Relaxed crystal structures

Sc16Cu32Ga15As (Im-3m), relaxed in r2SCAN:
{"group": "Im-3m", "cell": {"a": 12.266}, "sites": [["Sc", "8c", 0.25, 0.25, 0.25], ["Sc", "12d", 0.25, 0, 0.5], ["Sc", "12e", 0.247, 0, 0], ["Cu", "16f", 0.1291, 0.1291, 0.1291], ["Cu", "48k", 0.124, 0.124, 0.3746], ["Ga", "6b", 0, 0.5, 0.5], ["Ga", "24h", 0, 0.2508, 0.2508], ["As", "2a", 0, 0, 0]]}

Sc16Cu32Ga15Sb (Im-3m), no spin, relaxed in r2SCAN:
{"group": "Im-3m", "cell": {"a": 12.293}, "sites": [["Sc", "8c", 0.25, 0.25, 0.25], ["Sc", "12d", 0.25, 0, 0.5], ["Sc", "12e", 0.2506, 0, 0], ["Cu", "16f", 0.1299, 0.1299, 0.1299], ["Cu", "48k", 0.1246, 0.1246, 0.3748], ["Ga", "6b", 0, 0.5, 0.5], ["Ga", "24h", 0, 0.2509, 0.2509], ["Sb", "2a", 0, 0, 0]]}

Sc16Cu32Ga15Ge (Im-3m), relaxed in r2SCAN:
{"group": "Im-3m", "cell": {"a": 12.26}, "sites": [["Sc", "8c", 0.25, 0.25, 0.25], ["Sc", "12d", 0.25, 0, 0.5], ["Sc", "12e", 0.249, 0, 0], ["Cu", "16f", 0.1263, 0.1263, 0.1263], ["Cu", "48k", 0.1246, 0.1246, 0.3749], ["Ga", "6b", 0, 0.5, 0.5], ["Ga", "24h", 0, 0.2503, 0.2503], ["Ge", "2a", 0, 0, 0]]}

Sc16PdCu32Ga15 (Im-3m), relaxed in r2SCAN:
{"group": "Im-3m", "cell": {"a": 12.267}, "sites": [["Sc", "8c", 0.25, 0.25, 0.25], ["Sc", "12d", 0.25, 0, 0.5], ["Sc", "12e", 0.245, 0, 0], ["Pd", "2a", 0, 0, 0], ["Cu", "16f", 0.1278, 0.1278, 0.1278], ["Cu", "48k", 0.1241, 0.1241, 0.3741], ["Ga", "6b", 0, 0.5, 0.5], ["Ga", "24h", 0, 0.2512, 0.2512]]}

Sc16NiCu32Ga15 (Im-3m), no spin, relaxed in r2SCAN:
{"group": "Im-3m", "cell": {"a": 12.249}, "sites": [["Sc", "8c", 0.25, 0.25, 0.25], ["Sc", "12d", 0.25, 0, 0.5], ["Sc", "12e", 0.245, 0, 0], ["Ni", "2a", 0, 0, 0], ["Cu", "16f", 0.1247, 0.1247, 0.1247], ["Cu", "48k", 0.1241, 0.1241, 0.3741], ["Ga", "6b", 0, 0.5, 0.5], ["Ga", "24h", 0, 0.2507, 0.2507]]}

Sc16Cu32AuGa15 (Im-3m), no spin, relaxed in r2SCAN:
{"group": "Im-3m", "cell": {"a": 12.275}, "sites": [["Sc", "8c", 0.25, 0.25, 0.25], ["Sc", "12d", 0.25, 0, 0.5], ["Sc", "12e", 0.2473, 0, 0], ["Au", "2a", 0, 0, 0], ["Cu", "16f", 0.1282, 0.1282, 0.1282], ["Cu", "48k", 0.1244, 0.1244, 0.3743], ["Ga", "6b", 0, 0.5, 0.5], ["Ga", "24h", 0, 0.251, 0.251]]}

Sc16Cu32Ga15As (Im-3m), relaxed in PBEsol:
{"group": "Im-3m", "cell": {"a": 12.195}, "sites": [["Sc", "8c", 0.25, 0.25, 0.25], ["Sc", "12d", 0.25, 0, 0.5], ["Sc", "12e", 0.2465, 0, 0], ["Cu", "16f", 0.129, 0.129, 0.129], ["Cu", "48k", 0.1237, 0.1237, 0.3743], ["Ga", "6b", 0, 0.5, 0.5], ["Ga", "24h", 0, 0.251, 0.251], ["As", "2a", 0, 0, 0]]}

Sc16Cu32Ga15N (Im-3m), relaxed in PBEsol:
{"group": "Im-3m", "cell": {"a": 12.163}, "sites": [["Sc", "8c", 0.25, 0.25, 0.25], ["Sc", "12d", 0.25, 0, 0.5], ["Sc", "12e", 0.2566, 0, 0], ["Cu", "16f", 0.1164, 0.1164, 0.1164], ["Cu", "48k", 0.1277, 0.1277, 0.3777], ["Ga", "6b", 0, 0.5, 0.5], ["Ga", "24h", 0, 0.2464, 0.2464], ["N", "2a", 0, 0, 0]]}

Sc16Cu32Ga15P (Im-3m), relaxed in r2SCAN:
{"group": "Im-3m", "cell": {"a": 12.25}, "sites": [["Sc", "8c", 0.25, 0.25, 0.25], ["Sc", "12d", 0.25, 0, 0.5], ["Sc", "12e", 0.2469, 0, 0], ["Cu", "16f", 0.127, 0.127, 0.127], ["Cu", "48k", 0.1241, 0.1241, 0.3747], ["Ga", "6b", 0, 0.5, 0.5], ["Ga", "24h", 0, 0.2504, 0.2504], ["P", "2a", 0, 0, 0]]}

Sc16MnCu32Ga15 (Im-3m), relaxed in r2SCAN:
{"group": "Im-3m", "cell": {"a": 12.276}, "sites": [["Sc", "8c", 0.25, 0.25, 0.25], ["Sc", "12d", 0.25, 0, 0.5], ["Sc", "12e", 0.2505, 0, 0], ["Mn", "2a", 0, 0, 0], ["Cu", "16f", 0.1247, 0.1247, 0.1247], ["Cu", "48k", 0.1255, 0.1255, 0.3753], ["Ga", "6b", 0, 0.5, 0.5], ["Ga", "24h", 0, 0.2502, 0.2502]]}

Sc16Cu32AgGa15 (Im-3m), relaxed in r2SCAN:
{"group": "Im-3m", "cell": {"a": 12.278}, "sites": [["Sc", "8c", 0.25, 0.25, 0.25], ["Sc", "12d", 0.25, 0, 0.5], ["Sc", "12e", 0.2495, 0, 0], ["Cu", "16f", 0.1274, 0.1274, 0.1274], ["Cu", "48k", 0.1251, 0.1251, 0.375], ["Ag", "2a", 0, 0, 0], ["Ga", "6b", 0, 0.5, 0.5], ["Ga", "24h", 0, 0.2504, 0.2504]]}

Sc16Cu32Ga15Si (Im-3m), relaxed in r2SCAN:
{"group": "Im-3m", "cell": {"a": 12.248}, "sites": [["Sc", "8c", 0.25, 0.25, 0.25], ["Sc", "12d", 0.25, 0, 0.5], ["Sc", "12e", 0.251, 0, 0], ["Cu", "16f", 0.1224, 0.1224, 0.1224], ["Cu", "48k", 0.1254, 0.1254, 0.3754], ["Ga", "6b", 0, 0.5, 0.5], ["Ga", "24h", 0, 0.2494, 0.2494], ["Si", "2a", 0, 0, 0]]}

Sc16Cu32Ga15Al (Im-3m), no spin, relaxed in r2SCAN:
{"group": "Im-3m", "cell": {"a": 12.265}, "sites": [["Sc", "8c", 0.25, 0.25, 0.25], ["Sc", "12d", 0.25, 0, 0.5], ["Sc", "12e", 0.2514, 0, 0], ["Cu", "16f", 0.1237, 0.1237, 0.1237], ["Cu", "48k", 0.1255, 0.1255, 0.3753], ["Ga", "6b", 0, 0.5, 0.5], ["Ga", "24h", 0, 0.2497, 0.2497], ["Al", "2a", 0, 0, 0]]}

Sc16PtCu32Ga15 (Im-3m), relaxed in r2SCAN:
{"group": "Im-3m", "cell": {"a": 12.264}, "sites": [["Sc", "8c", 0.25, 0.25, 0.25], ["Sc", "12d", 0.25, 0, 0.5], ["Sc", "12e", 0.2418, 0, 0], ["Pt", "2a", 0, 0, 0], ["Cu", "16f", 0.1287, 0.1287, 0.1287], ["Cu", "48k", 0.1231, 0.1231, 0.3729], ["Ga", "6b", 0, 0.5, 0.5], ["Ga", "24h", 0, 0.2521, 0.2521]]}
